Relaxed structures from a DFT study of an adlayer of atomic N on Si/Ti-terminated C54-TiSi2(131) (axes a < b < c)

They can include metastable forms and reference structures, such as a clean host or a free molecule. Learned potentials proposed many of the starting structures, and made any amorphous part.

A slab (N8Si48Ti24), relaxed in rev-vdW-DF2 with the first 36 atoms held:
80
Lattice="11.2998 0 0 -0.3276 9.7828 0 0 0 22.5" pbc="T T F"
Ti 2.534 0.134 6.02
Si -0.004 1.211 6
Si 8.731 2.317 6.04
Ti 6.192 3.394 6.02
Si 3.653 4.472 6
Si 1.088 5.578 6.04
Ti 9.849 6.655 6.02
Si 7.311 7.733 6
Si 4.746 8.839 6.04
Si 6.667 0.95 6.576
Si 4.103 2.057 6.615
Ti 1.564 3.134 6.596
Si 10.325 4.211 6.576
Si 7.76 5.317 6.615
Ti 5.221 6.395 6.596
Si 2.682 7.472 6.576
Si 0.117 8.578 6.615
Ti 8.879 9.656 6.596
Si 4.083 0.167 8.302
Si 1.518 1.274 8.342
Ti 10.279 2.351 8.322
Si 7.74 3.428 8.302
Si 5.175 4.535 8.342
Ti 2.636 5.612 8.322
Si 0.098 6.689 8.302
Si 8.832 7.796 8.342
Ti 6.294 8.873 8.322
Si 8.189 1.013 8.918
Ti 5.651 2.09 8.898
Si 3.112 3.168 8.878
Si 0.547 4.274 8.918
Ti 9.308 5.351 8.898
Si 6.769 6.428 8.878
Si 4.204 7.535 8.918
Ti 1.666 8.612 8.898
Si 10.427 9.69 8.878
Si 5.564 0.238 10.64
Si 0.49 2.377 10.594
Si 9.25 3.465 10.618
Si 1.589 6.761 10.624
Ti 3.051 1.349 10.674
Ti 6.713 4.598 10.692
Si 4.137 5.687 10.703
Ti 10.362 7.834 10.654
Si 7.788 8.912 10.729
Si 0.934 0.017 11.144
Si 7.211 2.116 11.107
Si 10.866 5.35 11.099
Si 3.177 8.682 11.118
Si 4.596 3.313 11.192
Ti 2.036 4.322 11.2
Si 8.267 6.531 11.157
Ti 9.679 1.015 11.28
Ti 5.665 7.58 11.338
Si 8.332 4.586 12.742
Si 0.625 7.849 12.726
Si 4.652 1.345 12.753
Si 2.325 2.558 12.969
Ti 10.996 3.431 12.997
Ti 7.132 0.43 13.105
Si 5.954 5.692 13.089
Ti 3.093 7.017 13.101
Si 9.659 8.976 13.067
Ti 2.442 0.024 13.46
Si 8.88 2.267 13.477
Ti 6.344 3.153 13.471
Si 1.104 5.445 13.499
Ti 9.992 6.355 13.484
Si 4.697 8.837 13.624
N 1.104 1.776 13.93
Si 3.571 4.239 14.026
Si 7.194 7.48 13.987
N 8.844 7.828 14.15
N 5.212 4.58 14.26
N 10.962 4.893 14.304
Si 10.901 1.082 14.409
N 7.461 1.848 14.368
N 2.581 5.575 14.386
N 3.184 8.527 14.381
N 6.213 8.794 14.429

A slab (N10Si48Ti24), relaxed in rev-vdW-DF2 with the first 36 atoms held:
82
Lattice="11.2998 0 0 -0.3276 9.7828 0 0 0 22.5" pbc="T T F"
Ti 2.534 0.134 6.02
Si -0.004 1.211 6
Si 8.731 2.317 6.04
Ti 6.192 3.394 6.02
Si 3.653 4.472 6
Si 1.088 5.578 6.04
Ti 9.849 6.655 6.02
Si 7.311 7.733 6
Si 4.746 8.839 6.04
Si 6.667 0.95 6.576
Si 4.103 2.057 6.615
Ti 1.564 3.134 6.596
Si 10.325 4.211 6.576
Si 7.76 5.317 6.615
Ti 5.221 6.395 6.596
Si 2.682 7.472 6.576
Si 0.117 8.578 6.615
Ti 8.879 9.656 6.596
Si 4.083 0.167 8.302
Si 1.518 1.274 8.342
Ti 10.279 2.351 8.322
Si 7.74 3.428 8.302
Si 5.175 4.535 8.342
Ti 2.636 5.612 8.322
Si 0.098 6.689 8.302
Si 8.832 7.796 8.342
Ti 6.294 8.873 8.322
Si 8.189 1.013 8.918
Ti 5.651 2.09 8.898
Si 3.112 3.168 8.878
Si 0.547 4.274 8.918
Ti 9.308 5.351 8.898
Si 6.769 6.428 8.878
Si 4.204 7.535 8.918
Ti 1.666 8.612 8.898
Si 10.427 9.69 8.878
Si 5.577 0.213 10.593
Si 9.255 3.458 10.553
Si 1.563 6.767 10.629
Ti 3.051 1.339 10.697
Si 0.471 2.402 10.731
Ti 6.698 4.605 10.696
Si 4.115 5.64 10.74
Ti 10.347 7.888 10.739
Si 7.776 8.921 10.727
Si 7.193 2.113 11.08
Si 10.819 5.414 11.086
Si 3.221 8.629 11.071
Si 0.953 0.043 11.186
Si 4.6 3.276 11.178
Si 8.234 6.559 11.16
Ti 5.656 7.544 11.236
Ti 9.663 1.027 11.285
Ti 1.991 4.319 11.316
Si 8.372 4.447 12.577
Si 4.713 1.308 12.689
Si 0.711 7.857 12.734
Ti 7.143 0.399 13.083
Si 2.419 2.489 13.094
Ti 10.761 3.724 13.063
Ti 3.09 6.899 13.057
Si 6.151 5.808 13.175
Si 9.861 9.11 13.193
Ti 6.291 3.14 13.44
Ti 9.684 6.438 13.539
Ti 2.395 9.675 13.462
Si 8.834 2.164 13.604
Si 1.101 5.503 13.634
Si 5.002 8.485 13.576
Si 3.628 4.262 13.986
Si 0.071 1.078 14.093
N 5.26 4.655 14.174
N 7.6 6.167 14.169
N 1.709 1.397 14.294
N 10.876 5.232 14.349
N 3.461 8.356 14.306
N 7.337 1.85 14.374
N 10.317 2.352 14.471
N 2.599 5.527 14.468
N 9.235 8.203 14.537
N 6.369 8.816 14.558
Si 7.637 7.761 14.68

A slab (N10Si48Ti24), relaxed in rev-vdW-DF2 with the first 36 atoms held:
82
Lattice="11.2998 0 0 -0.3276 9.7828 0 0 0 22.5" pbc="T T F"
Ti 2.534 0.134 6.02
Si -0.004 1.211 6
Si 8.731 2.317 6.04
Ti 6.192 3.394 6.02
Si 3.653 4.472 6
Si 1.088 5.578 6.04
Ti 9.849 6.655 6.02
Si 7.311 7.733 6
Si 4.746 8.839 6.04
Si 6.667 0.95 6.576
Si 4.103 2.057 6.615
Ti 1.564 3.134 6.596
Si 10.325 4.211 6.576
Si 7.76 5.317 6.615
Ti 5.221 6.395 6.596
Si 2.682 7.472 6.576
Si 0.117 8.578 6.615
Ti 8.879 9.656 6.596
Si 4.083 0.167 8.302
Si 1.518 1.274 8.342
Ti 10.279 2.351 8.322
Si 7.74 3.428 8.302
Si 5.175 4.535 8.342
Ti 2.636 5.612 8.322
Si 0.098 6.689 8.302
Si 8.832 7.796 8.342
Ti 6.294 8.873 8.322
Si 8.189 1.013 8.918
Ti 5.651 2.09 8.898
Si 3.112 3.168 8.878
Si 0.547 4.274 8.918
Ti 9.308 5.351 8.898
Si 6.769 6.428 8.878
Si 4.204 7.535 8.918
Ti 1.666 8.612 8.898
Si 10.427 9.69 8.878
Si 5.588 0.195 10.584
Ti 3.059 1.296 10.6
Si 0.458 2.429 10.567
Si 9.259 3.442 10.559
Si 4.166 5.639 10.611
Ti 6.702 4.569 10.694
Si 1.572 6.78 10.657
Ti 10.363 7.852 10.704
Si 7.792 8.902 10.752
Si 0.937 0.041 11.129
Si 7.185 2.078 11.095
Si 10.855 5.391 11.148
Si 3.191 8.667 11.13
Si 8.234 6.532 11.197
Ti 9.688 1.032 11.316
Si 4.556 3.276 11.258
Ti 5.643 7.542 11.308
Ti 2.067 4.348 11.386
Si 8.384 4.402 12.591
Si 4.592 1.345 12.785
Si 1.851 2.24 12.752
Si 0.663 7.905 12.763
Ti 3.178 6.9 12.948
Ti 7.119 0.382 13.078
Ti 10.782 3.56 13.132
Si 9.735 9.059 13.106
Si 6.037 5.7 13.255
Ti 6.359 3.102 13.44
Si 0.953 5.612 13.435
Ti 9.622 6.364 13.593
Si 4.838 8.635 13.613
Ti 2.336 9.755 13.638
Si 8.897 2.039 13.704
Si 3.679 3.824 13.748
N 2.56 5.111 13.691
Si 0.204 0.98 14.009
N 3.256 2.144 14.052
N 5.183 4.472 14.23
N 7.479 6.127 14.242
N 7.355 1.795 14.398
N 10.898 5.14 14.352
N 3.314 8.281 14.356
N 9.12 8.196 14.477
N 6.262 8.811 14.549
N 10.379 2.197 14.564
Si 7.521 7.745 14.644

A slab (N10Si48Ti24), relaxed in rev-vdW-DF2 with the first 36 atoms held:
82
Lattice="11.2998 0 0 -0.3276 9.7828 0 0 0 22.5" pbc="T T F"
Ti 2.534 0.134 6.02
Si -0.004 1.211 6
Si 8.731 2.317 6.04
Ti 6.192 3.394 6.02
Si 3.653 4.472 6
Si 1.088 5.578 6.04
Ti 9.849 6.655 6.02
Si 7.311 7.733 6
Si 4.746 8.839 6.04
Si 6.667 0.95 6.576
Si 4.103 2.057 6.615
Ti 1.564 3.134 6.596
Si 10.325 4.211 6.576
Si 7.76 5.317 6.615
Ti 5.221 6.395 6.596
Si 2.682 7.472 6.576
Si 0.117 8.578 6.615
Ti 8.879 9.656 6.596
Si 4.083 0.167 8.302
Si 1.518 1.274 8.342
Ti 10.279 2.351 8.322
Si 7.74 3.428 8.302
Si 5.175 4.535 8.342
Ti 2.636 5.612 8.322
Si 0.098 6.689 8.302
Si 8.832 7.796 8.342
Ti 6.294 8.873 8.322
Si 8.189 1.013 8.918
Ti 5.651 2.09 8.898
Si 3.112 3.168 8.878
Si 0.547 4.274 8.918
Ti 9.308 5.351 8.898
Si 6.769 6.428 8.878
Si 4.204 7.535 8.918
Ti 1.666 8.612 8.898
Si 10.427 9.69 8.878
Si 7.769 8.959 10.54
Si 5.571 0.243 10.631
Si 0.502 2.383 10.606
Si 1.624 6.714 10.581
Ti 10.384 7.825 10.594
Ti 3.063 1.317 10.731
Si 9.218 3.521 10.693
Ti 6.714 4.605 10.733
Si 4.136 5.641 10.718
Si 10.851 5.402 11.121
Si 8.249 6.602 11.103
Si 3.214 8.612 11.091
Si 7.22 2.116 11.164
Si 4.612 3.261 11.167
Si 0.909 0.017 11.253
Ti 9.72 1.069 11.343
Ti 1.992 4.271 11.31
Ti 5.69 7.594 11.267
Si 8.34 4.709 12.747
Si 0.634 7.819 12.748
Si 9.108 8.722 12.739
Si 4.722 1.326 12.828
Ti 7.103 0.135 12.896
Ti 10.739 3.635 12.978
Si 6.006 5.891 13.025
Ti 3.146 6.869 13.062
Si 2.318 2.38 13.192
Ti 2.376 9.597 13.434
N 10.232 1.759 13.535
Ti 6.232 3.3 13.461
Si 1.146 5.351 13.593
Si 0.073 0.497 13.673
Ti 10 6.522 13.664
Si 4.896 8.584 13.709
Si 8.543 1.816 13.873
N 8.101 3.482 14.028
Si 7.486 7.492 14.037
N 10.528 8.647 14.015
N 1.528 1.178 14.245
N 3.852 2.703 14.164
N 5.434 4.921 14.355
N 10.93 5.001 14.366
N 3.363 8.268 14.391
Si 3.877 4.345 14.501
N 2.618 5.414 14.467
N 6.387 8.758 14.551

A slab (N10Si48Ti24), relaxed in rev-vdW-DF2 with the first 36 atoms held:
82
Lattice="11.2998 0 0 -0.3276 9.7828 0 0 0 22.5" pbc="T T F"
Ti 2.534 0.134 6.02
Si -0.004 1.211 6
Si 8.731 2.317 6.04
Ti 6.192 3.394 6.02
Si 3.653 4.472 6
Si 1.088 5.578 6.04
Ti 9.849 6.655 6.02
Si 7.311 7.733 6
Si 4.746 8.839 6.04
Si 6.667 0.95 6.576
Si 4.103 2.057 6.615
Ti 1.564 3.134 6.596
Si 10.325 4.211 6.576
Si 7.76 5.317 6.615
Ti 5.221 6.395 6.596
Si 2.682 7.472 6.576
Si 0.117 8.578 6.615
Ti 8.879 9.656 6.596
Si 4.083 0.167 8.302
Si 1.518 1.274 8.342
Ti 10.279 2.351 8.322
Si 7.74 3.428 8.302
Si 5.175 4.535 8.342
Ti 2.636 5.612 8.322
Si 0.098 6.689 8.302
Si 8.832 7.796 8.342
Ti 6.294 8.873 8.322
Si 8.189 1.013 8.918
Ti 5.651 2.09 8.898
Si 3.112 3.168 8.878
Si 0.547 4.274 8.918
Ti 9.308 5.351 8.898
Si 6.769 6.428 8.878
Si 4.204 7.535 8.918
Ti 1.666 8.612 8.898
Si 10.427 9.69 8.878
Si 5.595 0.186 10.551
Si 9.216 3.505 10.613
Si 1.577 6.74 10.616
Si 7.797 8.956 10.649
Ti 3.029 1.329 10.699
Si 0.467 2.382 10.731
Ti 6.694 4.616 10.724
Ti 10.357 7.855 10.679
Si 4.128 5.658 10.761
Si 7.151 2.15 11.11
Si 10.842 5.381 11.077
Si 8.274 6.541 11.056
Si 3.196 8.613 11.11
Si 4.566 3.287 11.187
Si 0.606 9.781 11.199
Ti 9.642 1.088 11.298
Ti 1.989 4.284 11.271
Ti 5.729 7.544 11.355
Si 4.707 1.123 12.581
Si 0.669 7.831 12.74
Si 8.271 4.607 12.754
Ti 10.717 3.691 13.029
Si 9.54 8.971 12.983
Ti 7.147 0.462 13.076
Ti 3.137 6.923 13.116
Si 2.418 2.486 13.208
Si 6.142 5.797 13.167
Ti 9.854 6.421 13.522
Si 7.524 7.755 13.524
Ti 2.307 9.628 13.471
Ti 5.95 3.105 13.557
Si 1.283 5.286 13.601
Si 8.676 2.341 13.658
Si 4.932 8.62 13.689
Si 11.155 1 13.812
N 7.923 6.079 13.989
N 1.497 1.289 14.155
N 3.842 2.864 14.229
N 11.028 5.178 14.3
N 7.186 1.934 14.388
N 10.212 2.288 14.414
N 3.409 8.356 14.408
N 5.492 4.913 14.48
N 6.466 8.741 14.462
N 2.651 5.554 14.592
Si 3.9 4.476 14.657

A slab (N12Si48Ti24), relaxed in rev-vdW-DF2 with the first 36 atoms held:
84
Lattice="11.2998 0 0 -0.3276 9.7828 0 0 0 22.5" pbc="T T F"
Ti 2.534 0.134 6.02
Si -0.004 1.211 6
Si 8.731 2.317 6.04
Ti 6.192 3.394 6.02
Si 3.653 4.472 6
Si 1.088 5.578 6.04
Ti 9.849 6.655 6.02
Si 7.311 7.733 6
Si 4.746 8.839 6.04
Si 6.667 0.95 6.576
Si 4.103 2.057 6.615
Ti 1.564 3.134 6.596
Si 10.325 4.211 6.576
Si 7.76 5.317 6.615
Ti 5.221 6.395 6.596
Si 2.682 7.472 6.576
Si 0.117 8.578 6.615
Ti 8.879 9.656 6.596
Si 4.083 0.167 8.302
Si 1.518 1.274 8.342
Ti 10.279 2.351 8.322
Si 7.74 3.428 8.302
Si 5.175 4.535 8.342
Ti 2.636 5.612 8.322
Si 0.098 6.689 8.302
Si 8.832 7.796 8.342
Ti 6.294 8.873 8.322
Si 8.189 1.013 8.918
Ti 5.651 2.09 8.898
Si 3.112 3.168 8.878
Si 0.547 4.274 8.918
Ti 9.308 5.351 8.898
Si 6.769 6.428 8.878
Si 4.204 7.535 8.918
Ti 1.666 8.612 8.898
Si 10.427 9.69 8.878
Si 0.539 2.355 10.529
Si 7.754 8.985 10.541
Si 1.632 6.675 10.574
Si 5.554 0.275 10.703
Ti 3.063 1.313 10.651
Si 9.247 3.522 10.651
Si 4.112 5.614 10.687
Ti 10.379 7.855 10.656
Ti 6.722 4.606 10.77
Si 8.255 6.593 10.963
Si 10.832 5.362 11.142
Si 3.209 8.639 11.102
Si 7.257 2.136 11.169
Si 4.588 3.259 11.238
Ti 9.744 1.085 11.253
Ti 5.696 7.568 11.311
Si 0.91 0.066 11.386
Ti 1.991 4.227 11.361
Si 0.796 7.733 12.564
Si 9.101 8.876 12.766
Ti 7.117 0.219 12.896
Si 4.589 1.436 12.908
Si 8.286 5 12.887
Si 5.559 5.67 12.872
Ti 10.629 3.71 13.112
Ti 3.102 6.909 13.111
N 1.523 3.533 13.316
N 10.407 1.739 13.46
Ti 6.478 3.267 13.461
Ti 2.32 9.672 13.496
Si 7.183 7.58 13.564
Si 4.797 8.749 13.642
Si 8.699 1.816 13.723
N 8.487 3.538 13.844
Si 0.118 0.43 13.913
Si 1.365 5.174 13.945
Ti 10.051 6.767 13.88
N 8.181 6.28 14.135
N 10.208 8.765 14.214
N 5.433 4.719 14.341
Si 2.373 2.365 14.353
N 11.035 5.213 14.414
N 3.325 8.357 14.392
N 6.295 8.748 14.482
N 2.793 5.683 14.696
N 1.493 0.95 14.75
Si 3.904 4.469 15.009
N 3.393 2.999 15.507

A slab (N12Si48Ti24), relaxed in rev-vdW-DF2 with the first 36 atoms held:
84
Lattice="11.2998 0 0 -0.3276 9.7828 0 0 0 22.5" pbc="T T F"
Ti 2.534 0.134 6.02
Si -0.004 1.211 6
Si 8.731 2.317 6.04
Ti 6.192 3.394 6.02
Si 3.653 4.472 6
Si 1.088 5.578 6.04
Ti 9.849 6.655 6.02
Si 7.311 7.733 6
Si 4.746 8.839 6.04
Si 6.667 0.95 6.576
Si 4.103 2.057 6.615
Ti 1.564 3.134 6.596
Si 10.325 4.211 6.576
Si 7.76 5.317 6.615
Ti 5.221 6.395 6.596
Si 2.682 7.472 6.576
Si 0.117 8.578 6.615
Ti 8.879 9.656 6.596
Si 4.083 0.167 8.302
Si 1.518 1.274 8.342
Ti 10.279 2.351 8.322
Si 7.74 3.428 8.302
Si 5.175 4.535 8.342
Ti 2.636 5.612 8.322
Si 0.098 6.689 8.302
Si 8.832 7.796 8.342
Ti 6.294 8.873 8.322
Si 8.189 1.013 8.918
Ti 5.651 2.09 8.898
Si 3.112 3.168 8.878
Si 0.547 4.274 8.918
Ti 9.308 5.351 8.898
Si 6.769 6.428 8.878
Si 4.204 7.535 8.918
Ti 1.666 8.612 8.898
Si 10.427 9.69 8.878
Si 5.583 0.212 10.612
Ti 3.061 1.291 10.601
Si 0.504 2.358 10.636
Si 9.229 3.517 10.586
Si 1.6 6.736 10.649
Si 7.791 8.947 10.611
Ti 6.706 4.591 10.735
Ti 10.374 7.85 10.709
Si 4.137 5.655 10.768
Si 8.289 6.512 11.032
Si 7.155 2.136 11.091
Si 10.875 5.369 11.087
Si 3.208 8.619 11.124
Ti 9.634 1.121 11.223
Si 4.55 3.276 11.227
Si 0.959 0.031 11.253
Ti 2.01 4.283 11.306
Ti 5.74 7.541 11.323
Si 4.589 1.254 12.674
Si 8.345 4.557 12.764
Si 0.57 8.037 12.896
Si 9.377 9.017 12.876
Ti 10.823 3.637 13.031
Ti 7.157 0.471 13.054
Si 6.204 5.789 13.094
Ti 3.123 6.91 13.126
N 1.657 3.555 13.269
Ti 9.875 6.417 13.489
Si 7.484 7.765 13.479
Ti 2.415 9.632 13.543
Si 8.86 2.195 13.639
Si 4.94 8.622 13.614
Ti 5.941 3.119 13.718
Si 1.431 5.191 13.873
N 7.977 6.107 13.936
Si 2.676 2.373 14.034
N 10.66 8.97 14.171
N 7.313 1.973 14.342
N 11.085 5.202 14.273
N 10.396 2.087 14.399
N 3.453 8.333 14.407
N 6.445 8.757 14.438
Si 0.144 0.796 14.544
N 5.601 5.013 14.48
N 1.763 1.113 14.775
N 2.777 5.691 14.77
N 4.022 2.999 14.886
Si 4.061 4.664 14.982

A slab (N12Si48Ti24), relaxed in rev-vdW-DF2 with the first 36 atoms held:
84
Lattice="11.2998 0 0 -0.3276 9.7828 0 0 0 22.5" pbc="T T F"
Ti 2.534 0.134 6.02
Si -0.004 1.211 6
Si 8.731 2.317 6.04
Ti 6.192 3.394 6.02
Si 3.653 4.472 6
Si 1.088 5.578 6.04
Ti 9.849 6.655 6.02
Si 7.311 7.733 6
Si 4.746 8.839 6.04
Si 6.667 0.95 6.576
Si 4.103 2.057 6.615
Ti 1.564 3.134 6.596
Si 10.325 4.211 6.576
Si 7.76 5.317 6.615
Ti 5.221 6.395 6.596
Si 2.682 7.472 6.576
Si 0.117 8.578 6.615
Ti 8.879 9.656 6.596
Si 4.083 0.167 8.302
Si 1.518 1.274 8.342
Ti 10.279 2.351 8.322
Si 7.74 3.428 8.302
Si 5.175 4.535 8.342
Ti 2.636 5.612 8.322
Si 0.098 6.689 8.302
Si 8.832 7.796 8.342
Ti 6.294 8.873 8.322
Si 8.189 1.013 8.918
Ti 5.651 2.09 8.898
Si 3.112 3.168 8.878
Si 0.547 4.274 8.918
Ti 9.308 5.351 8.898
Si 6.769 6.428 8.878
Si 4.204 7.535 8.918
Ti 1.666 8.612 8.898
Si 10.427 9.69 8.878
Si 5.576 0.226 10.626
Ti 3.031 1.293 10.637
Si 0.511 2.355 10.555
Si 1.629 6.692 10.56
Ti 10.372 7.84 10.649
Si 7.783 8.986 10.576
Si 9.212 3.534 10.654
Si 4.128 5.622 10.682
Ti 6.715 4.595 10.754
Si 8.261 6.551 11.005
Si 10.839 5.367 11.088
Si 3.201 8.618 11.115
Si 7.158 2.141 11.185
Si 4.549 3.267 11.252
Ti 2.008 4.256 11.298
Ti 5.722 7.56 11.298
Si 0.863 0.069 11.443
Ti 9.686 1.152 11.42
Si 0.789 7.711 12.563
Si 4.552 1.201 12.712
Si 9.162 8.867 12.812
Si 8.272 4.755 12.902
Si 5.588 5.68 12.867
Ti 10.812 3.677 12.963
Ti 7.138 0.357 13.129
Ti 3.106 6.863 13.109
N 1.6 3.568 13.248
Si 8.672 2.371 13.52
Si 7.285 7.496 13.529
Ti 2.287 9.585 13.5
Si 4.83 8.646 13.625
N 10.318 1.862 13.699
Ti 5.916 3.064 13.713
Ti 10.05 6.721 13.849
Si 0.065 0.526 14.022
Si 2.539 2.308 14.018
Si 1.388 5.171 13.951
N 8.221 6.11 14.091
N 11.043 5.162 14.347
N 10.26 8.773 14.268
N 7.284 1.896 14.39
N 3.35 8.291 14.39
N 6.343 8.629 14.442
N 5.57 4.974 14.452
N 1.554 1.051 14.691
N 3.934 2.929 14.831
N 2.748 5.647 14.816
Si 4.016 4.593 14.976

A slab (N14Si48Ti24), relaxed in rev-vdW-DF2 with the first 36 atoms held:
86
Lattice="11.2998 0 0 -0.3276 9.7828 0 0 0 22.5" pbc="T T F"
Ti 2.534 0.134 6.02
Si -0.004 1.211 6
Si 8.731 2.317 6.04
Ti 6.192 3.394 6.02
Si 3.653 4.472 6
Si 1.088 5.578 6.04
Ti 9.849 6.655 6.02
Si 7.311 7.733 6
Si 4.746 8.839 6.04
Si 6.667 0.95 6.576
Si 4.103 2.057 6.615
Ti 1.564 3.134 6.596
Si 10.325 4.211 6.576
Si 7.76 5.317 6.615
Ti 5.221 6.395 6.596
Si 2.682 7.472 6.576
Si 0.117 8.578 6.615
Ti 8.879 9.656 6.596
Si 4.083 0.167 8.302
Si 1.518 1.274 8.342
Ti 10.279 2.351 8.322
Si 7.74 3.428 8.302
Si 5.175 4.535 8.342
Ti 2.636 5.612 8.322
Si 0.098 6.689 8.302
Si 8.832 7.796 8.342
Ti 6.294 8.873 8.322
Si 8.189 1.013 8.918
Ti 5.651 2.09 8.898
Si 3.112 3.168 8.878
Si 0.547 4.274 8.918
Ti 9.308 5.351 8.898
Si 6.769 6.428 8.878
Si 4.204 7.535 8.918
Ti 1.666 8.612 8.898
Si 10.427 9.69 8.878
Si 0.431 2.489 10.543
Si 4.159 5.63 10.523
Si 5.586 0.16 10.598
Ti 3.075 1.318 10.591
Si 9.215 3.519 10.688
Si 1.618 6.774 10.658
Si 7.774 8.904 10.733
Ti 6.725 4.603 10.792
Ti 10.385 7.891 10.826
Si 0.936 0.11 10.987
Si 7.209 2.041 11.133
Si 10.925 5.389 11.127
Ti 9.71 1.086 11.215
Si 4.601 3.305 11.199
Si 8.302 6.497 11.18
Si 3.168 8.655 11.187
Ti 2.103 4.321 11.27
Ti 5.658 7.475 11.288
Si 4.592 1.39 12.705
Si 1.791 2.146 12.698
Ti 10.795 3.491 12.925
Si 9.008 8.676 12.927
Si 8.393 4.677 12.998
Si 0.706 8.3 12.967
Ti 2.988 6.908 13.087
N 5.075 7 13.211
Ti 7.049 0.232 13.278
N 9.641 0.588 13.29
Ti 6.449 3.024 13.44
N 2.756 4.915 13.397
Si 5.957 5.524 13.408
Ti 10.277 6.467 13.49
N 5.057 0.05 13.712
Si 3.822 3.64 13.772
Si 1.088 5.024 13.801
Si 11.259 1.117 13.92
N 0.867 6.759 13.865
N 3.139 2.068 13.993
Si 8.959 2.102 14.056
Ti 2.668 9.619 14.121
N 0.669 9.574 14.216
N 7.464 5.808 14.253
N 5.234 4.272 14.42
Si 4.947 8.265 14.437
N 7.384 1.728 14.504
N 9.314 7.829 14.504
N 10.491 2.442 14.741
Si 7.704 7.409 14.719
N 3.294 7.994 14.818
N 6.496 8.481 15.086

A slab (N14Si48Ti24), relaxed in rev-vdW-DF2 with the first 36 atoms held:
86
Lattice="11.2998 0 0 -0.3276 9.7828 0 0 0 22.5" pbc="T T F"
Ti 2.534 0.134 6.02
Si -0.004 1.211 6
Si 8.731 2.317 6.04
Ti 6.192 3.394 6.02
Si 3.653 4.472 6
Si 1.088 5.578 6.04
Ti 9.849 6.655 6.02
Si 7.311 7.733 6
Si 4.746 8.839 6.04
Si 6.667 0.95 6.576
Si 4.103 2.057 6.615
Ti 1.564 3.134 6.596
Si 10.325 4.211 6.576
Si 7.76 5.317 6.615
Ti 5.221 6.395 6.596
Si 2.682 7.472 6.576
Si 0.117 8.578 6.615
Ti 8.879 9.656 6.596
Si 4.083 0.167 8.302
Si 1.518 1.274 8.342
Ti 10.279 2.351 8.322
Si 7.74 3.428 8.302
Si 5.175 4.535 8.342
Ti 2.636 5.612 8.322
Si 0.098 6.689 8.302
Si 8.832 7.796 8.342
Ti 6.294 8.873 8.322
Si 8.189 1.013 8.918
Ti 5.651 2.09 8.898
Si 3.112 3.168 8.878
Si 0.547 4.274 8.918
Ti 9.308 5.351 8.898
Si 6.769 6.428 8.878
Si 4.204 7.535 8.918
Ti 1.666 8.612 8.898
Si 10.427 9.69 8.878
Si 5.454 0.116 10.38
Si 4.22 5.604 10.529
Si 0.436 2.489 10.559
Si 1.597 6.745 10.62
Ti 3.065 1.317 10.66
Si 9.188 3.523 10.715
Si 7.828 8.901 10.673
Ti 6.709 4.569 10.812
Ti 10.372 7.87 10.793
Si 0.923 0.091 10.968
Si 7.182 2.034 11.139
Si 10.912 5.383 11.116
Si 3.071 8.61 11.145
Ti 9.703 1.081 11.213
Si 8.263 6.495 11.205
Ti 2.114 4.34 11.276
Si 4.581 3.276 11.378
Ti 5.636 7.586 11.361
Si 4.845 1.057 12.607
N 5.409 9.243 12.689
Si 1.693 2.312 12.781
Ti 10.753 3.546 12.928
Si 0.627 8.339 12.928
Si 9.106 8.631 12.898
Si 8.334 4.659 13.05
Ti 2.963 7.004 13.141
Ti 7.393 0.233 13.331
N 9.561 0.609 13.273
N 5.008 6.763 13.297
N 2.788 4.994 13.431
Ti 6.333 2.883 13.519
Ti 10.333 6.429 13.481
Si 5.912 5.371 13.632
Si 3.739 3.615 13.848
Si 1.116 5.049 13.792
N 0.937 6.826 13.833
Si 11.157 1.159 13.903
Ti 2.753 0.272 13.966
Si 5.091 8.277 14.138
Si 8.905 2.273 14.162
N 0.512 9.572 14.197
N 2.786 2.251 14.251
N 7.438 5.75 14.366
N 9.335 7.766 14.481
N 3.446 8.522 14.48
N 7.395 1.715 14.633
N 5.174 4.12 14.589
Si 7.722 7.378 14.706
N 10.466 2.47 14.792
N 6.551 8.528 14.976
